Relaxed crystal structures

LiFeSn (P4/nmm), relaxed in PBEsol:
{"group": "P4/nmm", "origin": 2, "cell": {"a": 3.813, "c": 6.73}, "sites": [["Fe", "2a", 0.75, 0.25, 0], ["Li", "2c", 0.25, 0.25, 0.6816], ["Sn", "2c", 0.25, 0.25, 0.2617]]}

MgFeSn4 (I422), relaxed in PBEsol:
{"group": "I422", "cell": {"a": 6.817, "c": 5.428}, "sites": [["Fe", "2a", 0, 0, 0], ["Mg", "2b", 0, 0, 0.5], ["Sn", "8j", 0.1585, 0.6585, 0.25]]}
